Relaxed structures: Fm-3m Pt(110) on I-42d CuAlSe2(110)

4 cells of Pt(110) on 1 of CuAlSe2(110), with [1-11] along [1-11]; the film is strained by +0.2% and −1.1% in the plane and +0.9% along its normal. The learned potential PET-MAD placed the film on the substrate, for up to three pairs of terminations. DFT then relaxed up to 6 Å on each side of the interface, with the rest of the substrate held and the rest of the film rigid, and the same atoms of each slab alone.

The interface (Al12Cu12Pt36Se24), relaxed in r2SCAN+rVV10:
84
Lattice="6.7721 0 0 -2.1821 6.4109 0 0 0 48" pbc="T T F"
Se 3.432 2.434 6.619
Se -1.087 5.699 7.014
Cu 5.287 3.404 7.625
Al 3.074 0.429 7.659
Cu 2.54 2.913 8.762
Se 0.108 2.388 9.022
Se 2.338 5.476 8.952
Al 4.545 6.397 8.966
Al -1.056 3.22 10.932
Se -1.074 5.612 10.947
Cu 1.213 6.386 10.875
Se 3.455 2.398 10.956
Cu 0 0 12.911
Se 0.033 2.411 12.903
Al 2.295 3.205 12.911
Se 2.319 5.603 12.919
Al 3.386 0 14.882
Se 3.41 2.398 14.874
Cu -1.091 3.205 14.882
Se -1.058 5.616 14.89
Se 2.328 5.616 16.845
Al 0 0 16.853
Se 0.023 2.398 16.861
Cu 2.295 3.205 16.853
Cu 3.386 0 18.824
Se 3.419 2.411 18.832
Al -1.091 3.205 18.824
Se -1.068 5.603 18.816
Cu 0 0 20.795
Se 0.033 2.411 20.787
Al 2.295 3.205 20.795
Se 2.319 5.603 20.803
Al 3.386 0 22.767
Se 3.41 2.398 22.758
Cu -1.091 3.205 22.767
Se -1.058 5.616 22.774
Al -0.005 0.018 24.73
Se 0.033 2.399 24.715
Se 2.341 5.587 24.7
Cu 2.299 3.184 24.76
Al 5.65 3.16 26.669
Se -1.068 5.607 26.673
Cu 1.21 6.396 26.66
Se 3.398 2.429 26.783
Se 0.401 3.332 28.518
Se 2.747 6.355 28.466
Cu -1.199 5.806 29.147
Al 3.3 2.59 29.256
Pt 3.324 0.215 30.248
Pt 1.067 1.754 30.225
Pt 5.511 3.347 30.276
Pt 3.295 4.896 30.284
Pt 5.588 0.986 31.742
Pt 1.082 4.191 31.744
Pt -1.108 5.841 31.693
Pt 3.354 2.598 31.784
Pt 3.322 0.181 33.129
Pt 1.07 1.795 33.119
Pt -1.151 3.415 33.13
Pt 3.385 5.008 33.118
Pt 5.573 0.979 34.533
Pt 3.341 2.59 34.53
Pt 1.1 4.183 34.536
Pt -1.133 5.801 34.497
Pt 3.306 0.179 35.931
Pt 1.067 1.782 35.931
Pt 5.601 3.384 35.931
Pt 3.362 4.987 35.931
Pt 5.574 0.981 37.305
Pt 3.336 2.583 37.305
Pt 1.097 4.186 37.305
Pt -1.141 5.789 37.305
Pt 3.311 0.18 38.701
Pt 1.072 1.783 38.701
Pt 5.606 3.385 38.701
Pt 3.367 4.988 38.701
Pt 5.582 0.983 40.203
Pt 3.343 2.585 40.203
Pt 1.105 4.188 40.203
Pt -1.134 5.791 40.203
Pt 3.318 0.181 41.394
Pt 1.08 1.784 41.394
Pt 5.613 3.386 41.394
Pt 3.375 4.989 41.394

The strained slab of Fm-3m Pt(110) alone (Pt36), relaxed in r2SCAN+rVV10:
36
Lattice="6.7721 0 0 -2.1821 6.4109 0 0 0 24" pbc="T T F"
Pt 3.289 0.147 6.57
Pt 1.05 1.749 6.57
Pt 5.584 3.352 6.57
Pt 3.345 4.955 6.57
Pt 5.555 0.948 7.738
Pt 3.317 2.55 7.738
Pt 1.078 4.153 7.738
Pt -1.16 5.756 7.738
Pt 3.287 0.145 9.253
Pt 1.048 1.748 9.253
Pt 5.582 3.351 9.253
Pt 3.344 4.953 9.253
Pt 5.553 0.946 10.6
Pt 3.314 2.549 10.6
Pt 1.076 4.152 10.6
Pt -1.163 5.755 10.6
Pt 3.286 0.145 12.009
Pt 1.047 1.748 12.009
Pt 5.581 3.35 12.009
Pt 3.342 4.953 12.009
Pt 5.554 0.947 13.383
Pt 3.315 2.549 13.383
Pt 1.077 4.152 13.383
Pt -1.162 5.755 13.383
Pt 3.29 0.146 14.778
Pt 1.051 1.749 14.778
Pt 5.585 3.352 14.778
Pt 3.346 4.954 14.778
Pt 5.561 0.949 16.28
Pt 3.323 2.551 16.28
Pt 1.084 4.154 16.28
Pt -1.154 5.757 16.28
Pt 3.298 0.147 17.471
Pt 1.059 1.75 17.471
Pt 5.593 3.353 17.471
Pt 3.354 4.955 17.471
